Relaxed structures: F-43m TiCoSb(110) on R-3m B(11-20)

3 cells of TiCoSb(110) on 2 of B(11-20), with [1-1-2] along [2-201]; the film is strained by +1.0% and −3.2% in the plane and +1.2% along its normal. The learned potential PET-MAD placed the film on the substrate, for up to three pairs of terminations. DFT then relaxed up to 6 Å on each side of the interface, with the rest of the substrate held and the rest of the film rigid, and the same atoms of each slab alone.

The interface (168 B, 33 Co, 33 Sb and 33 Ti atoms), relaxed in r2SCAN+rVV10:
267
Lattice="0.2787 7.0191 0 -10.0747 0 0 0 0 53.76" pbc="T T F"
B -9.24 3.04 7.041
B -4.202 3.04 7.041
B -5.589 3.967 7.034
B -0.551 3.967 7.034
B -5.591 2.414 7.56
B -0.554 2.414 7.56
B -9.243 4.593 7.562
B -4.206 4.593 7.562
B -9.158 1.841 8.39
B -4.12 1.841 8.39
B -8.22 3.441 8.355
B -3.183 3.441 8.355
B -6.607 3.571 8.353
B -1.57 3.571 8.353
B -5.671 5.17 8.386
B -0.634 5.17 8.386
B -8.306 0.564 9.232
B -3.269 0.564 9.232
B -5.717 2.305 9.234
B -0.68 2.305 9.234
B -9.111 4.705 9.238
B -4.074 4.705 9.238
B -6.525 6.45 9.235
B -1.488 6.45 9.235
B -6.717 1.127 9.849
B -1.68 1.127 9.849
B -9.2 2.989 9.784
B -4.162 2.989 9.784
B -5.628 4.022 9.778
B -0.591 4.022 9.778
B -8.111 5.889 9.847
B -3.073 5.889 9.847
B -9.234 0.085 10.735
B -4.197 0.085 10.735
B -8.213 1.534 10.735
B -3.176 1.534 10.735
B -6.617 5.478 10.737
B -1.58 5.478 10.737
B -5.596 6.931 10.739
B -0.558 6.931 10.739
B -6.703 1.17 11.607
B -1.665 1.17 11.607
B -8.13 5.848 11.604
B -3.092 5.848 11.604
B -9.216 2.991 11.732
B -4.178 2.991 11.732
B -5.617 4.028 11.732
B -0.58 4.028 11.732
B -8.275 0.519 12.17
B -3.238 0.519 12.17
B -6.558 6.5 12.17
B -1.52 6.5 12.17
B -5.74 2.331 12.304
B -0.703 2.331 12.304
B -9.093 4.688 12.304
B -4.056 4.688 12.304
B -9.252 1.96 13.175
B -4.215 1.96 13.175
B -8.246 3.439 13.175
B -3.209 3.439 13.175
B -6.587 3.58 13.175
B -1.55 3.58 13.175
B -5.581 5.06 13.175
B -0.544 5.06 13.175
B -5.74 2.331 14.046
B -0.703 2.331 14.046
B -9.093 4.688 14.046
B -4.056 4.688 14.046
B -8.275 0.519 14.18
B -3.238 0.519 14.18
B -6.558 6.5 14.18
B -1.52 6.5 14.18
B -9.216 2.991 14.618
B -4.178 2.991 14.618
B -5.617 4.028 14.618
B -0.58 4.028 14.618
B -6.713 1.179 14.752
B -1.676 1.179 14.752
B -8.12 5.84 14.752
B -3.082 5.84 14.752
B -9.245 0.07 15.623
B -4.208 0.07 15.623
B -8.239 1.55 15.623
B -3.202 1.55 15.623
B -6.594 5.469 15.623
B -1.557 5.469 15.623
B -5.588 6.949 15.623
B -0.551 6.949 15.623
B -6.713 1.179 16.494
B -1.676 1.179 16.494
B -8.12 5.84 16.494
B -3.082 5.84 16.494
B -9.216 2.991 16.628
B -4.178 2.991 16.628
B -5.617 4.028 16.628
B -0.58 4.028 16.628
B -8.275 0.519 17.066
B -3.238 0.519 17.066
B -6.558 6.5 17.066
B -1.52 6.5 17.066
B -5.74 2.331 17.2
B -0.703 2.331 17.2
B -9.093 4.688 17.2
B -4.056 4.688 17.2
B -9.252 1.96 18.071
B -4.215 1.96 18.071
B -8.246 3.439 18.071
B -3.209 3.439 18.071
B -6.587 3.58 18.071
B -1.55 3.58 18.071
B -5.581 5.06 18.071
B -0.544 5.06 18.071
B -5.74 2.331 18.942
B -0.703 2.331 18.942
B -9.093 4.688 18.942
B -4.056 4.688 18.942
B -8.275 0.519 19.076
B -3.238 0.519 19.076
B -6.558 6.5 19.076
B -1.52 6.5 19.076
B -9.217 2.987 19.518
B -4.174 2.997 19.512
B -5.62 4.027 19.509
B -0.585 4.024 19.522
B -8.127 5.845 19.649
B -3.089 5.849 19.648
B -6.712 1.177 19.656
B -1.664 1.17 19.659
B -9.244 0.069 20.522
B -4.204 0.08 20.52
B -8.236 1.535 20.523
B -3.175 1.529 20.512
B -6.612 5.49 20.51
B -1.569 5.479 20.515
B -5.591 6.949 20.522
B -0.553 6.937 20.529
B -6.722 1.142 21.415
B -1.679 1.137 21.428
B -8.12 5.859 21.404
B -3.068 5.887 21.403
B -9.236 2.968 21.516
B -4.168 3.005 21.453
B -5.629 4.022 21.453
B -0.568 3.997 21.509
B -8.307 0.548 22.018
B -3.261 0.569 22.016
B -1.486 6.439 22.027
B -6.55 6.463 22.008
B -5.71 2.316 22.063
B -0.708 2.282 22.149
B -9.095 4.703 22.1
B -4.059 4.735 22.058
B -4.144 1.886 22.827
B -9.203 1.839 22.922
B -8.255 3.434 22.911
B -6.608 3.547 22.859
B -3.194 3.475 22.933
B -0.578 5.131 22.869
B -5.69 5.162 22.861
B -1.536 3.563 22.981
B -4.224 4.67 23.695
B -5.618 2.374 23.759
B -9.101 4.731 23.852
B -0.673 2.243 23.973
B -9.154 2.969 24.295
B -4.187 3.092 24.276
B -5.651 4.026 24.253
B -0.557 4.035 24.316
Ti -9.419 0.759 25.442
Co -1.768 0.931 25.515
Ti -2.37 3.119 25.501
Ti -6.208 5.701 25.547
Co -8.444 5.511 25.733
Sb -4.33 0.53 25.773
Co -5.405 2.764 25.8
Sb -0.889 5.514 25.996
Sb -7.795 3.073 26.066
Sb -4.425 4.052 27.749
Sb -1.11 1.784 27.812
Ti -6.151 1.705 27.912
Co -1.886 4.172 27.906
Sb -7.678 6.483 27.899
Co -5.125 6.464 27.87
Co -8.705 1.822 27.974
Ti -9.455 4.172 27.996
Ti -2.675 6.444 27.958
Co -2.03 0.652 29.933
Co -5.266 2.984 29.945
Ti -2.776 2.975 29.929
Ti -6.012 5.289 29.946
Ti -9.584 0.642 29.97
Sb -4.543 0.601 29.991
Sb -7.782 2.944 29.998
Co -8.556 5.319 29.982
Sb -1.005 5.296 30.008
Co -8.69 1.814 32.058
Ti -6.176 1.791 32.058
Sb -1.136 1.769 32.057
Ti -9.442 4.131 32.058
Sb -4.402 4.109 32.057
Co -1.881 4.154 32.058
Sb -7.667 6.449 32.057
Co -5.146 6.493 32.058
Ti -2.632 6.471 32.058
Ti -9.581 0.621 34.147
Sb -4.541 0.6 34.146
Co -2.02 0.644 34.147
Sb -7.806 2.939 34.146
Co -5.286 2.984 34.147
Ti -2.772 2.961 34.147
Co -8.551 5.324 34.147
Ti -6.037 5.301 34.147
Sb -0.997 5.279 34.146
Co -8.69 1.814 36.236
Ti -6.176 1.791 36.236
Sb -1.136 1.769 36.235
Ti -9.442 4.131 36.236
Sb -4.402 4.109 36.235
Co -1.881 4.154 36.236
Sb -7.667 6.449 36.235
Co -5.146 6.493 36.236
Ti -2.632 6.471 36.236
Ti -9.581 0.621 38.325
Sb -4.541 0.6 38.324
Co -2.02 0.644 38.325
Sb -7.806 2.939 38.324
Co -5.286 2.984 38.325
Ti -2.772 2.961 38.325
Co -8.551 5.324 38.325
Ti -6.037 5.301 38.325
Sb -0.997 5.279 38.324
Co -8.69 1.814 40.414
Ti -6.176 1.791 40.413
Sb -1.136 1.769 40.413
Ti -9.442 4.131 40.413
Sb -4.402 4.109 40.413
Co -1.881 4.154 40.414
Sb -7.667 6.449 40.413
Co -5.146 6.493 40.414
Ti -2.632 6.471 40.413
Ti -9.584 0.616 42.47
Sb -4.548 0.593 42.512
Co -2.029 0.636 42.456
Sb -7.813 2.932 42.512
Co -5.294 2.976 42.456
Ti -2.774 2.955 42.47
Co -8.559 5.315 42.456
Ti -6.04 5.295 42.47
Sb -1.004 5.272 42.512
Sb -1.141 1.766 44.521
Sb -4.407 4.105 44.521
Sb -7.672 6.445 44.521
Co -8.723 1.776 44.57
Ti -6.183 1.789 44.639
Ti -9.449 4.129 44.639
Co -1.914 4.116 44.57
Co -5.179 6.455 44.57
Ti -2.639 6.468 44.639
Ti -9.63 0.554 46.529
Co -2.07 0.578 46.469
Co -5.335 2.918 46.469
Ti -2.82 2.894 46.529
Ti -6.086 5.234 46.529
Co -8.601 5.258 46.469
Sb -4.607 0.498 46.828
Sb -7.872 2.838 46.828
Sb -1.062 5.177 46.828

The strained slab of F-43m TiCoSb(110) alone (33 Co, 33 Sb and 33 Ti atoms), relaxed in r2SCAN+rVV10:
99
Lattice="0.2787 7.0191 0 -10.0747 0 0 0 0 34.56" pbc="T T F"
Sb -4.552 0.554 6.645
Sb -7.817 2.894 6.645
Sb -1.008 5.234 6.645
Ti -9.568 0.606 6.992
Co -1.98 0.666 7.04
Ti -2.758 2.946 6.992
Co -5.245 3.006 7.04
Co -8.511 5.345 7.04
Ti -6.024 5.285 6.992
Co -8.652 1.866 8.908
Ti -6.09 1.913 8.866
Co -1.843 4.206 8.908
Ti -9.356 4.253 8.866
Co -5.108 6.546 8.908
Ti -2.546 6.593 8.866
Sb -1.051 1.88 8.992
Sb -4.316 4.22 8.992
Sb -7.582 6.56 8.991
Ti -9.515 0.707 11.036
Sb -4.48 0.685 10.996
Co -1.954 0.733 11.037
Sb -7.745 3.025 10.996
Ti -2.706 3.047 11.036
Co -5.219 3.072 11.037
Co -8.485 5.412 11.036
Ti -5.971 5.386 11.036
Sb -0.936 5.365 10.996
Co -8.622 1.907 13.104
Ti -6.108 1.884 13.104
Sb -1.068 1.862 13.103
Ti -9.373 4.223 13.104
Sb -4.333 4.202 13.103
Co -1.812 4.246 13.104
Sb -7.598 6.541 13.103
Co -5.077 6.586 13.104
Ti -2.564 6.563 13.104
Ti -9.512 0.714 15.193
Sb -4.472 0.692 15.192
Co -1.952 0.737 15.193
Sb -7.738 3.032 15.192
Co -5.217 3.076 15.193
Ti -2.703 3.054 15.193
Co -8.482 5.416 15.193
Ti -5.968 5.393 15.193
Sb -0.928 5.372 15.192
Co -8.622 1.907 17.282
Ti -6.108 1.884 17.282
Sb -1.068 1.862 17.281
Ti -9.373 4.223 17.282
Sb -4.333 4.202 17.281
Co -1.812 4.246 17.282
Sb -7.598 6.541 17.281
Co -5.077 6.586 17.282
Ti -2.564 6.563 17.282
Ti -9.512 0.714 19.37
Sb -4.472 0.692 19.37
Co -1.952 0.737 19.371
Sb -7.738 3.032 19.37
Co -5.217 3.076 19.371
Ti -2.703 3.054 19.37
Co -8.482 5.416 19.371
Ti -5.968 5.393 19.37
Sb -0.928 5.372 19.37
Co -8.622 1.907 21.46
Ti -6.108 1.884 21.459
Sb -1.068 1.862 21.459
Ti -9.373 4.223 21.459
Sb -4.333 4.202 21.459
Co -1.812 4.246 21.46
Sb -7.598 6.541 21.459
Co -5.077 6.586 21.46
Ti -2.564 6.563 21.459
Ti -9.515 0.708 23.516
Co -1.96 0.728 23.503
Ti -2.706 3.048 23.516
Co -5.225 3.068 23.503
Co -8.491 5.408 23.503
Ti -5.971 5.388 23.516
Sb -4.479 0.685 23.558
Sb -7.744 3.025 23.558
Sb -0.935 5.365 23.558
Co -8.655 1.869 25.616
Sb -1.073 1.858 25.567
Sb -4.338 4.198 25.567
Co -1.845 4.208 25.616
Sb -7.603 6.538 25.567
Co -5.111 6.548 25.616
Ti -6.115 1.881 25.685
Ti -9.38 4.221 25.685
Ti -2.571 6.561 25.685
Co -2.002 0.671 27.515
Co -5.267 3.01 27.515
Co -8.532 5.35 27.515
Ti -9.561 0.647 27.574
Ti -2.752 2.986 27.574
Ti -6.017 5.326 27.574
Sb -4.538 0.591 27.874
Sb -7.803 2.93 27.874
Sb -0.994 5.27 27.874
